Relaxed structures from a DFT study of these cases:
- an O vacancy with added 2 F near the interface of amorphous HfO2 on amorphous In2O3
- an O vacancy near the interface of amorphous HfO2 on amorphous In2O3

They can include metastable forms and reference structures, such as a clean host or a free molecule. Learned potentials proposed many of the starting structures, and made any amorphous part.

A periodic cell (F2Hf40In52O157), relaxed in r2SCAN:
251
Lattice="11 0 0 0 11 0 0 0 26.2338" pbc="T T T"
O 10.905 9.505 0.004
Hf 7.735 8.157 0.197
Hf 5.58 5.508 0.309
O 9.544 7.16 0.257
O 5.861 9.488 0.252
O 0.011 4.589 0.412
O 3.897 6.48 0.527
In 9.869 0.252 0.624
O 1.094 0.856 0.567
In 1.822 5.716 0.569
O 7.764 0.873 0.736
O 2.74 3.701 0.996
O 2.808 9.691 1.114
In 5.755 0.373 1.38
In 0.785 2.936 1.437
In 4.343 8.318 1.412
O 3.803 1.293 1.591
O 6.515 7.215 1.635
O 8.691 9.343 1.656
O 9.933 1.995 1.894
In 10.732 8.329 1.879
In 7.968 2.89 2.04
O 5.597 4.644 2.096
O 1.514 7.254 2.083
In 2.142 0.172 2.441
O 6.133 2.054 2.611
In 4.209 3.108 2.675
O 1.034 4.763 2.914
O 8.289 4.742 3.063
O 0.212 10.201 3.051
O 5.647 10.197 3.21
O 1.399 1.968 3.305
In 7.504 9.208 3.314
In 6.526 5.966 3.436
O 4.27 7.527 3.389
In 10.193 5.361 3.655
In 2.381 6.447 3.787
O 10.058 7.487 3.755
In 10.312 1.42 3.922
O 8.275 2.002 4.081
O 3.499 4.541 4.178
O 7.161 7.612 4.492
O 2.681 10.567 4.506
In 6.38 0.978 4.553
O 4.399 2.066 4.596
In 1.574 3.62 4.7
O 10.437 3.416 4.755
In 4.261 9.069 4.843
O 7.943 10.441 4.921
In 0.789 9.55 4.995
O 2.256 8.042 5.275
O 6.462 5.061 5.402
In 8.325 3.612 5.49
O 1.258 5.589 5.595
In 8.941 7.538 5.636
O 10.747 0.446 5.703
O 9.272 5.518 5.721
In 4.837 3.788 5.79
In 3.286 0.94 6.032
O 5.117 10.736 6.106
O 6.712 2.428 6.196
O 1.812 2.447 6.426
O 10.39 8.867 6.468
O 4.643 7.994 6.645
In 9.005 10.532 6.668
In 2.658 6.723 6.988
In 10.751 5.018 7.128
In 6.032 6.405 7.143
O 4.223 5.263 7.198
O 7.617 7.913 7.209
O 4.232 2.413 7.383
O 9.611 3.133 7.41
In 0.233 1.641 7.529
F 2.047 10.804 7.543
In 6.024 1.453 7.88
In 5.711 9.405 7.915
O 7.41 10.822 8.048
O 1.625 4.975 8.136
O 10.189 0.04 8.376
O 10.177 6.592 8.417
In 2.957 3.501 8.589
O 7.308 5.194 8.592
O 1.77 7.685 8.583
In 0.215 9.024 8.61
O 4.668 0.087 8.907
In 8.239 7.171 9.133
O 5.914 7.688 9.114
O 1.49 2.021 9.301
In 8.672 3.492 9.35
O 6.649 2.436 9.604
O 9.452 8.883 9.716
In 2.668 0.225 9.78
O 10.51 4.289 9.849
In 0.857 5.996 9.786
In 8.594 10.828 10.001
O 4.049 4.247 10.128
In 6.04 4.524 10.168
O 1.205 9.916 10.381
O 9.316 1.799 10.622
O 6.684 10.033 10.769
In 5.492 0.759 10.886
In 0.333 2.821 11.067
In 5.481 8.055 11.143
F 3.92 9.791 11.063
O 3.574 1.458 11.235
O 3.429 7.219 11.217
O 7.908 7.327 11.209
O 7.847 4.288 11.303
O 0.439 7.136 11.447
O 1.637 4.658 11.511
O 5.714 5.924 11.722
In 9.684 8.267 11.826
In 2.043 8.597 11.814
In 3.654 5.321 11.985
O 9.019 10.284 12.069
In 8.244 2.589 12.428
O 6.699 1.179 12.486
O 0.939 1.543 12.723
In 7.626 5.912 12.736
O 10.233 3.655 12.845
In 0.201 5.495 12.937
In 3.003 2.263 13.084
O 4.479 3.679 13.135
O 5.814 8.649 13.173
In 7.173 10.237 13.192
O 0.217 9.036 13.294
O 9.496 6.782 13.422
In 10.462 10.966 13.355
O 3.084 8.939 13.6
O 9.258 1.569 14.009
O 7.207 3.487 14.177
O 1.626 3.885 14.197
O 3.998 6.046 14.191
O 3.65 0.96 14.567
Hf 0.116 2.638 14.593
O 6.706 6.028 14.594
O 0.778 6.395 14.742
Hf 4.54 8.052 14.725
O 8.752 9.29 14.663
Hf 5.406 4.316 14.822
In 2.24 10.38 14.802
O 6.893 0.344 15.132
O 0.513 0.536 15.138
Hf 10.443 8.012 15.117
Hf 2.436 5.499 15.528
Hf 7.935 2.199 15.61
O 9.697 3.641 15.639
O 1.196 8.805 15.734
O 6.2 8.432 15.847
O 3.592 3.84 15.933
O 3.861 9.737 16.087
Hf 4.924 0.602 16.18
O 5.903 2.595 16.261
O 9.236 6.532 16.271
O 3.348 7.165 16.348
Hf 7.159 6.833 16.459
Hf 8.081 10.06 16.465
O 9.142 0.823 16.578
O 0.896 2.447 16.599
O 5.707 5.354 16.727
O 10.049 9.37 16.888
Hf 9.412 4.735 17.283
Hf 0.095 0.758 17.389
O 1.745 5.053 17.375
Hf 2.286 8.521 17.387
O 8.053 3.23 17.465
O 6.254 10.715 17.469
O 3.665 1.165 17.614
Hf 2.578 3.118 17.647
O 7.85 8.368 17.769
O 1.526 10.412 17.877
Hf 6.255 3.977 18.009
O 0.672 7.487 18.143
O 7.669 5.609 18.251
O 4.41 3.434 18.558
O 10.619 4.451 18.793
Hf 9.924 8.619 18.795
O 8.491 10.383 18.814
O 10.094 1.556 19.032
O 1.509 1.671 18.952
Hf 6.584 9.676 19.115
O 3.182 9.039 19.209
Hf 2.935 0.152 19.366
Hf 1.221 5.826 19.372
O 5.852 7.836 19.374
O 2.142 3.89 19.642
O 3.166 6.259 19.576
O 9.092 7.175 19.896
O 4.978 10.727 19.898
Hf 0.253 2.925 20.129
O 6.15 4.463 20.085
Hf 7.17 6.397 20.205
O 10.518 9.886 20.237
Hf 8.958 0.593 20.42
Hf 4.103 3.67 20.524
Hf 4.047 7.661 20.511
O 7.223 1.794 20.586
O 0.546 7.402 20.668
O 3.682 1.702 20.784
O 7.198 10.236 21.054
O 0.302 4.904 21.192
O 1.948 10.748 21.209
O 9.6 2.482 21.337
O 8.443 5.13 21.297
Hf 5.639 0.773 21.524
O 5.507 6.642 21.514
Hf 0.871 9.092 21.721
Hf 7.468 3.48 21.829
Hf 9.925 6.524 21.834
O 1.107 2.462 21.995
O 3.216 4.723 21.988
O 7.825 7.596 21.98
O 5.391 2.847 22.148
O 2.818 8.054 22.053
O 9.353 0.113 22.366
O 10.04 8.518 22.633
O 4.283 10.918 22.725
Hf 2.496 1.058 22.816
Hf 8.069 9.553 22.874
Hf 1.34 4.442 23.025
O 6.488 4.768 23.21
O 0.661 6.448 23.228
Hf 10.259 1.779 23.277
Hf 6.53 6.79 23.372
O 6.813 0.31 23.516
O 8.236 2.761 23.505
Hf 4.466 4.393 23.616
O 6.192 8.819 23.646
O 0.843 0.589 23.826
O 3.013 2.82 23.816
O 1.186 9.032 23.812
O 9.215 6.281 23.888
O 10.775 3.648 24.008
O 4.603 6.426 23.989
Hf 2.66 7.308 24.012
O 2.524 5.229 24.512
Hf 5.064 10.306 24.531
Hf 10.501 7.871 24.674
O 8.616 9.018 24.79
O 3.172 0.428 24.863
O 3.556 8.913 24.915
O 9.393 1.114 25.013
Hf 7.468 1.764 25.1
In 9.429 4.752 25.323
O 6.924 6.557 25.421
O 4.996 3.888 25.517
Hf 1.812 10.089 25.548
O 5.514 1.138 25.574
O 1.307 7.387 25.608
In 3.556 2.245 25.875
O 7.878 3.593 26.183

A periodic cell (F2Hf40In52O157, charge +1, net moment 1 μB), relaxed in r2SCAN:
251
Lattice="11 0 0 0 11 0 0 0 26.2338" pbc="T T T"
O 10.898 9.505 0.01
Hf 7.727 8.159 0.2
Hf 5.54 5.512 0.288
O 9.533 7.166 0.266
O 5.849 9.491 0.255
O 10.99 4.588 0.423
O 3.864 6.486 0.538
In 9.858 0.249 0.619
O 1.091 0.859 0.563
In 1.794 5.719 0.599
O 7.755 0.87 0.737
O 2.731 3.702 0.996
O 2.793 9.695 1.116
In 5.747 0.376 1.378
In 0.78 2.93 1.423
In 4.328 8.325 1.406
O 3.8 1.296 1.59
O 6.499 7.24 1.648
O 8.677 9.347 1.665
O 9.933 1.993 1.884
In 10.714 8.346 1.884
In 7.968 2.879 2.026
O 5.585 4.651 2.075
O 1.489 7.273 2.1
In 2.138 0.179 2.438
O 6.13 2.062 2.607
In 4.203 3.114 2.668
O 1.036 4.782 2.913
O 8.289 4.723 3.078
O 0.2 10.222 3.068
O 5.637 10.209 3.225
O 1.401 1.98 3.305
In 7.478 9.19 3.314
In 6.535 5.96 3.406
O 4.25 7.542 3.389
In 10.191 5.374 3.644
O 10.021 7.493 3.748
In 2.375 6.464 3.791
In 10.321 1.414 3.906
O 8.284 1.979 4.071
O 3.495 4.546 4.181
In 6.386 0.982 4.538
O 7.125 7.599 4.511
O 2.679 10.582 4.509
O 4.402 2.065 4.591
O 10.433 3.422 4.746
In 1.566 3.635 4.697
In 4.251 9.081 4.835
O 7.92 10.415 4.938
In 0.791 9.571 5.007
O 2.254 8.059 5.289
O 6.463 5.046 5.366
In 8.338 3.617 5.456
O 1.258 5.604 5.602
In 8.93 7.561 5.626
O 10.748 0.469 5.711
O 9.265 5.537 5.727
In 4.832 3.792 5.776
In 3.28 0.959 6.026
O 5.109 10.747 6.125
O 6.729 2.437 6.179
O 1.819 2.478 6.44
O 10.375 8.884 6.469
O 4.649 7.999 6.648
In 9.003 10.563 6.664
In 6.065 6.415 7.027
In 2.673 6.731 6.988
In 10.747 5.072 7.137
O 4.257 5.284 7.203
O 7.59 7.92 7.208
O 4.245 2.428 7.37
O 9.611 3.177 7.425
In 0.224 1.674 7.522
F 2.068 10.819 7.542
In 6.04 1.467 7.854
In 5.688 9.452 7.875
O 1.632 4.992 8.139
O 7.418 10.842 8.068
O 10.201 0.062 8.371
O 10.175 6.65 8.441
In 2.942 3.492 8.563
O 7.284 5.264 8.586
O 1.787 7.697 8.583
In 0.18 8.977 8.599
O 4.663 0.145 8.937
In 8.201 7.233 9.147
O 5.954 7.892 9.222
O 1.481 2.021 9.302
In 8.682 3.57 9.355
O 6.616 2.482 9.596
O 9.419 8.927 9.723
In 2.637 0.196 9.77
In 0.897 6.012 9.798
O 10.521 4.331 9.87
In 8.683 10.911 9.992
O 4.039 4.163 10.147
In 6.011 4.569 10.124
O 1.167 9.899 10.377
O 9.323 1.862 10.618
In 5.418 1.007 10.835
O 6.734 10.351 10.846
F 3.895 9.724 11.01
In 0.352 2.835 11.065
O 3.316 7.141 11.217
O 7.88 7.376 11.228
In 5.311 7.996 11.181
O 3.477 1.414 11.293
O 7.815 4.311 11.295
O 0.404 7.132 11.446
O 1.62 4.644 11.53
O 5.668 5.916 11.71
In 9.674 8.281 11.83
In 1.994 8.593 11.827
In 3.627 5.253 12.009
O 9.016 10.293 12.079
O 6.748 1.111 12.42
In 8.295 2.63 12.433
O 0.896 1.541 12.737
In 7.599 5.949 12.718
O 10.223 3.662 12.855
In 0.175 5.503 12.934
In 2.945 2.251 13.147
O 4.473 3.621 13.131
O 5.795 8.626 13.137
O 0.222 9.027 13.3
In 7.194 10.167 13.253
O 9.481 6.792 13.426
In 10.454 10.95 13.384
O 3.085 8.924 13.585
O 9.248 1.556 14.013
O 7.151 3.361 14.138
O 1.62 3.855 14.204
O 4.005 6.014 14.193
O 3.641 0.928 14.58
Hf 0.094 2.627 14.61
O 6.745 5.927 14.594
O 0.773 6.368 14.744
Hf 4.509 8.036 14.745
O 8.755 9.28 14.658
Hf 5.398 4.266 14.827
In 2.231 10.351 14.813
O 6.882 0.312 15.113
Hf 10.438 7.983 15.132
O 0.514 0.525 15.154
Hf 2.432 5.471 15.534
Hf 7.93 2.165 15.628
O 9.652 3.621 15.635
O 1.195 8.778 15.74
O 6.214 8.389 15.787
O 3.584 3.807 15.928
O 3.862 9.704 16.087
Hf 4.91 0.581 16.194
O 5.898 2.564 16.271
O 9.23 6.503 16.274
O 3.341 7.146 16.342
Hf 7.158 6.795 16.455
Hf 8.075 10.026 16.479
O 9.138 0.787 16.578
O 0.868 2.447 16.609
O 5.699 5.324 16.722
O 10.029 9.31 16.884
Hf 9.396 4.708 17.297
Hf 0.095 0.747 17.402
O 1.749 5.035 17.378
Hf 2.275 8.495 17.408
O 8.041 3.198 17.481
O 6.249 10.683 17.459
O 3.648 1.141 17.614
Hf 2.567 3.096 17.66
O 7.814 8.336 17.762
O 1.515 10.386 17.88
Hf 6.246 3.955 18.021
O 0.665 7.461 18.145
O 7.66 5.585 18.252
O 4.4 3.411 18.56
O 10.614 4.432 18.794
Hf 9.921 8.593 18.81
O 8.485 10.349 18.807
O 1.498 1.651 18.949
O 10.082 1.538 19.031
Hf 6.57 9.653 19.122
O 3.174 9.02 19.22
Hf 2.925 0.129 19.381
Hf 1.212 5.806 19.383
O 5.836 7.818 19.389
O 2.132 3.869 19.645
O 3.155 6.247 19.574
O 9.075 7.158 19.897
O 4.972 10.717 19.892
Hf 0.242 2.906 20.136
O 6.135 4.45 20.087
Hf 7.154 6.381 20.217
O 10.511 9.87 20.239
Hf 8.945 0.573 20.418
Hf 4.093 3.649 20.529
Hf 4.035 7.638 20.529
O 7.212 1.777 20.581
O 0.528 7.388 20.667
O 3.667 1.681 20.789
O 7.191 10.219 21.05
O 0.293 4.887 21.193
O 1.936 10.729 21.212
O 9.588 2.463 21.335
O 8.433 5.113 21.298
Hf 5.632 0.756 21.527
O 5.495 6.623 21.532
Hf 0.86 9.073 21.731
Hf 7.459 3.462 21.83
Hf 9.911 6.508 21.842
O 1.096 2.443 21.997
O 3.209 4.711 21.985
O 7.814 7.58 21.98
O 5.381 2.829 22.146
O 2.801 8.029 22.066
O 9.344 0.097 22.362
O 10.027 8.503 22.636
O 4.271 10.895 22.72
Hf 2.49 1.044 22.818
Hf 8.059 9.539 22.875
Hf 1.331 4.428 23.03
O 6.481 4.75 23.214
O 0.638 6.429 23.236
Hf 10.251 1.76 23.276
Hf 6.536 6.77 23.387
O 6.799 0.297 23.504
O 8.232 2.748 23.503
Hf 4.457 4.383 23.614
O 6.188 8.802 23.654
O 0.836 0.571 23.828
O 3.002 2.809 23.814
O 1.174 9.014 23.82
O 9.187 6.272 23.893
O 10.769 3.629 24.012
O 4.609 6.408 24.025
Hf 2.651 7.294 24.03
O 2.517 5.218 24.507
Hf 5.056 10.294 24.53
Hf 10.488 7.859 24.681
O 8.61 9.015 24.793
O 3.167 0.421 24.859
O 3.546 8.904 24.925
O 9.38 1.094 25.006
Hf 7.458 1.755 25.096
In 9.42 4.734 25.315
O 6.918 6.55 25.439
O 4.983 3.877 25.517
Hf 1.8 10.089 25.544
O 5.507 1.129 25.568
O 1.291 7.369 25.615
In 3.545 2.238 25.872
O 7.877 3.574 26.176

A periodic cell (F2Hf40In52O157, charge +1, net moment 1 μB), relaxed in HSE06:
251
Lattice="11 0 0 0 11 0 0 0 26.2338" pbc="T T T"
O 10.897 9.508 0.028
Hf 7.738 8.131 0.232
Hf 5.544 5.536 0.317
O 9.537 7.18 0.302
O 5.808 9.477 0.296
O 0.006 4.552 0.417
O 3.851 6.482 0.54
In 9.862 0.249 0.622
O 1.079 0.873 0.569
In 1.787 5.697 0.61
O 7.768 0.842 0.733
O 2.736 3.689 1
O 2.75 9.723 1.106
In 5.756 0.374 1.391
In 0.788 2.914 1.426
In 4.248 8.336 1.368
O 3.812 1.304 1.605
O 6.511 7.163 1.621
O 8.663 9.331 1.701
O 9.94 1.966 1.908
In 10.728 8.348 1.899
In 7.992 2.865 2.024
O 5.593 4.652 2.096
O 1.491 7.253 2.093
In 2.132 0.192 2.439
O 6.157 2.062 2.6
In 4.225 3.124 2.667
O 1.04 4.776 2.914
O 8.341 4.717 3.028
O 0.231 10.2 3.084
O 1.396 1.983 3.309
O 5.669 10.266 3.268
In 6.632 5.939 3.383
O 4.205 7.646 3.358
In 7.485 9.245 3.354
In 10.211 5.367 3.64
In 2.387 6.493 3.79
O 10.075 7.471 3.759
In 10.33 1.448 3.933
O 8.299 2.022 4.091
O 3.493 4.573 4.171
In 6.401 1.027 4.547
O 7.195 7.596 4.468
O 2.688 10.615 4.526
O 4.427 2.121 4.595
In 1.587 3.651 4.687
O 10.458 3.436 4.775
In 4.248 9.131 4.834
In 0.812 9.595 5.019
O 7.93 10.461 4.959
O 2.263 8.075 5.3
O 6.482 5.071 5.351
In 8.361 3.624 5.489
O 1.284 5.613 5.605
In 8.976 7.556 5.614
O 10.745 0.48 5.716
O 9.28 5.534 5.712
In 4.837 3.85 5.769
In 3.302 1.006 6.02
O 5.114 10.819 6.141
O 6.741 2.474 6.186
O 1.819 2.479 6.421
O 10.391 8.902 6.468
O 4.697 8.079 6.631
In 9.014 10.564 6.675
In 6.085 6.471 6.987
In 2.669 6.75 6.982
In 10.771 5.075 7.108
O 4.28 5.374 7.157
O 7.634 7.907 7.183
O 4.254 2.501 7.363
In 0.241 1.687 7.52
O 9.643 3.2 7.451
F 2.101 10.849 7.553
In 6.042 1.504 7.843
In 5.686 9.511 7.887
O 1.636 4.987 8.146
O 7.429 10.873 8.058
O 10.22 0.079 8.366
O 10.169 6.61 8.426
In 2.939 3.497 8.589
O 7.29 5.286 8.587
O 1.759 7.69 8.563
In 0.21 9.022 8.605
O 4.678 0.204 8.941
In 8.221 7.247 9.124
O 5.99 7.962 9.221
O 1.494 2.035 9.309
In 8.698 3.594 9.372
O 6.623 2.514 9.578
O 9.449 8.939 9.706
In 2.665 0.227 9.79
In 0.859 6.014 9.78
O 10.518 4.338 9.924
In 8.714 10.925 9.991
O 4.063 4.188 10.13
In 6.03 4.594 10.108
O 1.211 9.911 10.366
O 9.331 1.874 10.62
In 5.447 1.066 10.828
O 6.766 10.414 10.809
F 3.916 9.728 10.971
In 0.361 2.848 11.085
O 3.336 7.156 11.234
O 7.932 7.355 11.197
In 5.308 8 11.163
O 3.51 1.428 11.307
O 7.809 4.301 11.309
O 0.421 7.142 11.431
O 1.632 4.66 11.532
O 5.683 5.934 11.683
In 9.692 8.281 11.818
In 2.004 8.597 11.817
In 3.642 5.261 11.99
O 9.027 10.281 12.077
O 6.782 1.093 12.395
In 8.303 2.629 12.442
O 0.909 1.546 12.727
In 7.61 5.963 12.695
O 10.237 3.671 12.868
In 0.184 5.511 12.92
O 4.473 3.638 13.12
O 5.803 8.653 13.104
In 2.964 2.256 13.16
O 0.22 9.035 13.288
In 7.208 10.174 13.259
O 9.495 6.795 13.406
In 10.464 10.953 13.376
O 3.083 8.957 13.564
O 9.263 1.553 14.007
O 7.158 3.338 14.145
O 1.641 3.84 14.204
O 4.011 6.023 14.18
O 3.644 0.935 14.589
Hf 0.106 2.626 14.604
O 6.764 5.912 14.565
O 0.78 6.361 14.727
Hf 4.502 8.044 14.72
O 8.758 9.272 14.66
Hf 5.417 4.266 14.814
In 2.241 10.357 14.814
O 6.897 0.305 15.115
O 0.528 0.526 15.137
Hf 10.444 7.979 15.118
Hf 2.445 5.468 15.52
Hf 7.944 2.158 15.63
O 9.662 3.6 15.647
O 1.195 8.786 15.728
O 6.203 8.364 15.755
O 3.606 3.817 15.925
O 3.866 9.707 16.073
Hf 4.923 0.579 16.196
O 5.911 2.555 16.274
O 9.231 6.486 16.262
O 3.335 7.158 16.313
Hf 7.164 6.79 16.435
Hf 8.092 10.02 16.481
O 9.157 0.776 16.578
O 0.89 2.443 16.6
O 5.722 5.314 16.697
O 10.024 9.271 16.886
Hf 9.395 4.701 17.296
Hf 0.112 0.758 17.401
O 1.768 5.032 17.367
Hf 2.275 8.499 17.394
O 8.043 3.194 17.48
O 6.263 10.674 17.455
O 3.662 1.133 17.617
Hf 2.583 3.1 17.652
O 7.796 8.332 17.745
O 1.514 10.384 17.882
Hf 6.251 3.953 18.01
O 0.675 7.457 18.138
O 7.657 5.581 18.245
O 4.412 3.404 18.562
O 10.627 4.426 18.78
Hf 9.933 8.582 18.823
O 8.498 10.329 18.812
O 1.515 1.654 18.941
O 10.101 1.525 19.035
Hf 6.581 9.644 19.118
O 3.189 9.027 19.197
Hf 2.935 0.127 19.381
Hf 1.219 5.801 19.37
O 5.842 7.819 19.401
O 2.147 3.87 19.635
O 3.146 6.27 19.568
O 9.048 7.172 19.907
O 4.986 10.704 19.903
Hf 0.256 2.902 20.131
O 6.142 4.439 20.084
Hf 7.15 6.372 20.228
O 10.517 9.866 20.248
Hf 8.965 0.555 20.426
Hf 4.109 3.631 20.53
Hf 4.03 7.652 20.522
O 7.232 1.765 20.608
O 0.497 7.392 20.645
O 3.679 1.666 20.794
O 7.208 10.207 21.053
O 0.299 4.877 21.178
O 1.944 10.716 21.216
O 9.619 2.43 21.337
O 8.439 5.103 21.295
Hf 5.654 0.74 21.535
O 5.482 6.629 21.521
Hf 0.857 9.062 21.738
Hf 7.454 3.461 21.841
Hf 9.914 6.5 21.847
O 1.118 2.438 21.99
O 3.222 4.691 21.977
O 7.814 7.55 22.017
O 5.392 2.818 22.143
O 2.787 8.039 22.056
O 9.352 0.077 22.371
O 10.024 8.482 22.646
O 4.284 10.902 22.734
Hf 2.513 1.048 22.809
Hf 8.061 9.524 22.889
Hf 1.345 4.422 23.008
O 6.467 4.761 23.2
O 0.683 6.432 23.185
Hf 10.265 1.742 23.272
Hf 6.481 6.785 23.389
O 6.806 0.288 23.516
O 8.244 2.74 23.505
Hf 4.448 4.381 23.626
O 6.172 8.815 23.648
O 0.861 0.561 23.825
O 3.023 2.802 23.818
O 1.153 9.001 23.837
O 9.27 6.233 23.927
O 10.794 3.605 23.998
O 4.574 6.417 24.009
Hf 2.619 7.287 24.026
O 2.52 5.204 24.487
Hf 5.045 10.292 24.546
Hf 10.479 7.843 24.698
O 8.595 8.981 24.802
O 3.181 0.44 24.87
O 3.513 8.917 24.929
O 9.398 1.081 25.005
Hf 7.476 1.731 25.097
In 9.454 4.67 25.3
O 6.903 6.556 25.419
O 4.996 3.892 25.527
Hf 1.78 10.13 25.524
O 5.522 1.12 25.584
O 1.263 7.31 25.608
In 3.577 2.248 25.881
O 7.922 3.536 26.177

A periodic cell (F2Hf40In52O157, charge +1, net moment 1 μB), relaxed in HSE06:
251
Lattice="11 0 0 0 11 0 0 0 26.2338" pbc="T T T"
O 10.894 9.509 0.016
Hf 7.742 8.119 0.234
Hf 5.601 5.509 0.331
O 9.544 7.178 0.294
O 5.795 9.462 0.31
O 0.003 4.546 0.42
O 3.893 6.442 0.499
In 9.846 0.241 0.633
O 1.064 0.88 0.564
In 1.811 5.669 0.556
O 7.755 0.85 0.736
O 2.733 3.68 0.995
O 2.724 9.74 1.088
In 4.182 8.317 1.299
In 5.744 0.364 1.4
In 0.78 2.91 1.433
O 3.807 1.305 1.609
O 6.572 7.095 1.594
O 8.673 9.346 1.682
O 9.931 1.958 1.923
In 10.767 8.332 1.874
In 7.981 2.864 2.035
O 1.546 7.238 2.034
O 5.604 4.633 2.115
In 2.122 0.198 2.436
O 6.151 2.046 2.609
In 4.224 3.124 2.678
O 1.053 4.769 2.915
O 8.333 4.708 3.053
O 0.253 10.175 3.073
O 1.391 1.981 3.313
O 4.229 7.64 3.293
In 7.51 9.292 3.346
O 5.668 10.276 3.294
In 6.625 5.954 3.395
In 10.217 5.344 3.623
O 10.13 7.448 3.724
In 2.404 6.482 3.751
In 10.32 1.46 3.956
O 8.293 2.043 4.105
O 3.496 4.596 4.175
O 7.243 7.624 4.422
O 2.71 10.624 4.525
In 6.397 1.056 4.568
O 4.416 2.166 4.608
In 1.599 3.648 4.692
O 10.469 3.438 4.782
In 4.266 9.142 4.759
O 7.95 10.499 4.948
In 0.835 9.594 5.013
O 2.281 8.06 5.242
O 6.473 5.138 5.372
In 8.352 3.655 5.486
O 1.291 5.602 5.612
In 9.02 7.551 5.562
O 10.752 0.471 5.719
O 9.302 5.533 5.7
In 4.842 3.899 5.793
In 3.307 1.027 6.021
O 6.726 2.538 6.188
O 5.155 10.921 6.162
O 1.807 2.472 6.43
O 10.418 8.898 6.449
O 4.727 8.161 6.55
In 9.015 10.534 6.677
In 2.646 6.751 6.949
In 6.078 6.558 7.012
In 10.789 5.04 7.093
O 7.72 7.93 7.132
O 4.286 5.432 7.177
O 4.244 2.537 7.378
In 0.24 1.666 7.536
O 9.661 3.19 7.461
F 2.108 10.85 7.55
In 6.028 1.522 7.824
In 5.686 9.543 7.868
O 7.428 10.892 8.051
O 1.637 4.966 8.168
O 10.206 0.062 8.378
O 10.194 6.568 8.414
O 1.73 7.71 8.497
In 2.922 3.476 8.63
O 7.328 5.266 8.595
In 0.206 9.05 8.599
O 4.685 0.182 8.95
O 5.987 7.83 9.02
In 8.284 7.211 9.053
O 1.505 2.001 9.343
In 8.674 3.584 9.371
O 6.637 2.538 9.548
O 9.441 8.918 9.71
In 2.703 0.177 9.779
In 0.857 6.019 9.781
O 10.487 4.332 9.981
In 8.634 10.897 9.999
In 5.997 4.67 10.084
O 4.078 4.071 10.202
O 1.218 9.905 10.357
O 9.267 1.878 10.626
In 5.574 1.031 10.829
F 3.852 9.22 10.77
O 6.69 10.231 10.783
O 2.78 6.83 10.976
In 5.781 8.261 11.05
In 0.308 2.801 11.103
O 7.843 7.38 11.153
O 3.599 1.186 11.366
O 7.698 4.386 11.366
O 0.292 7.13 11.432
O 1.61 4.668 11.574
O 5.513 6.14 11.569
In 9.607 8.309 11.834
In 1.908 8.592 11.826
In 3.644 5.182 12.029
O 8.99 10.318 12.077
O 6.699 1.334 12.5
In 8.255 2.71 12.475
O 0.947 1.585 12.744
In 7.474 6.022 12.725
O 10.203 3.667 12.879
In 0.093 5.518 12.905
In 2.997 2.174 13.107
O 4.493 3.581 13.145
O 5.85 8.738 13.118
In 7.114 10.392 13.164
O 0.208 9.017 13.28
O 9.376 6.815 13.401
O 3.104 8.846 13.499
In 10.271 10.84 13.608
O 9.235 1.589 14.023
O 3.875 6 14.079
O 1.628 3.864 14.22
O 7.233 3.549 14.275
O 6.454 6.121 14.52
O 3.64 0.889 14.582
Hf 0.139 2.609 14.581
O 8.841 9.382 14.637
O 0.695 6.343 14.728
Hf 4.6 7.97 14.653
In 2.254 10.294 14.733
Hf 5.38 4.261 14.85
O 6.898 0.323 15.133
O 0.552 0.5 15.137
Hf 10.421 7.962 15.14
Hf 2.389 5.46 15.488
Hf 7.948 2.172 15.643
O 9.708 3.575 15.685
O 1.191 8.773 15.702
O 6.255 8.436 15.768
O 3.596 3.836 15.933
O 3.869 9.668 16.027
Hf 4.919 0.547 16.19
O 9.144 6.461 16.216
O 5.899 2.545 16.272
O 3.372 7.127 16.266
Hf 7.129 6.816 16.48
Hf 8.076 10.007 16.484
O 9.171 0.754 16.572
O 0.932 2.42 16.582
O 5.741 5.291 16.712
O 9.99 9.179 16.887
Hf 9.384 4.693 17.291
Hf 2.321 8.495 17.338
Hf 0.131 0.768 17.401
O 1.754 5.025 17.359
O 8.05 3.177 17.5
O 6.263 10.682 17.474
O 3.659 1.108 17.611
Hf 2.587 3.1 17.647
O 7.763 8.322 17.766
O 1.49 10.358 17.887
Hf 6.259 3.931 18.029
O 0.706 7.446 18.097
O 7.651 5.572 18.264
O 4.417 3.382 18.563
O 10.622 4.429 18.772
O 8.516 10.315 18.809
O 1.517 1.65 18.939
Hf 9.989 8.573 18.855
O 10.101 1.533 19.031
Hf 6.591 9.639 19.125
O 3.202 9.021 19.155
Hf 1.225 5.802 19.34
Hf 2.934 0.117 19.372
O 5.835 7.815 19.386
O 2.147 3.869 19.625
O 3.151 6.263 19.557
O 9.04 7.186 19.907
O 4.98 10.685 19.919
Hf 0.253 2.907 20.125
O 6.135 4.432 20.092
Hf 7.146 6.373 20.227
O 10.527 9.895 20.262
Hf 8.969 0.556 20.422
Hf 4.106 3.626 20.53
Hf 4.026 7.658 20.5
O 7.229 1.768 20.605
O 0.47 7.425 20.589
O 3.681 1.662 20.792
O 7.216 10.212 21.053
O 0.299 4.888 21.163
O 1.951 10.715 21.213
O 9.618 2.434 21.338
O 8.44 5.104 21.289
Hf 5.654 0.738 21.535
O 5.475 6.636 21.499
Hf 0.86 9.068 21.735
Hf 7.45 3.465 21.842
Hf 9.915 6.503 21.835
O 1.118 2.445 21.982
O 3.218 4.689 21.971
O 7.809 7.549 22.019
O 2.78 8.054 22.031
O 5.389 2.817 22.147
O 9.346 0.086 22.376
O 10.021 8.485 22.636
O 4.282 10.908 22.738
Hf 2.514 1.057 22.802
Hf 8.062 9.529 22.89
Hf 1.345 4.427 22.992
O 0.71 6.453 23.136
O 6.457 4.774 23.185
Hf 10.259 1.75 23.275
Hf 6.449 6.803 23.372
O 6.804 0.297 23.522
O 8.24 2.754 23.512
Hf 4.445 4.385 23.624
O 6.163 8.83 23.638
O 0.86 0.571 23.822
O 3.022 2.807 23.813
O 1.151 9.014 23.828
O 9.309 6.228 23.921
O 10.797 3.614 23.99
O 4.543 6.429 23.956
Hf 2.609 7.295 24.004
O 2.507 5.205 24.488
Hf 5.04 10.297 24.548
Hf 10.476 7.85 24.689
O 8.594 8.98 24.796
O 3.179 0.45 24.864
O 3.504 8.918 24.935
O 9.393 1.094 25.014
Hf 7.468 1.739 25.102
In 9.455 4.671 25.301
O 6.901 6.563 25.385
O 5.008 3.886 25.516
Hf 1.763 10.155 25.509
O 5.518 1.114 25.592
O 1.255 7.298 25.585
In 3.582 2.251 25.88
O 7.902 3.559 26.188
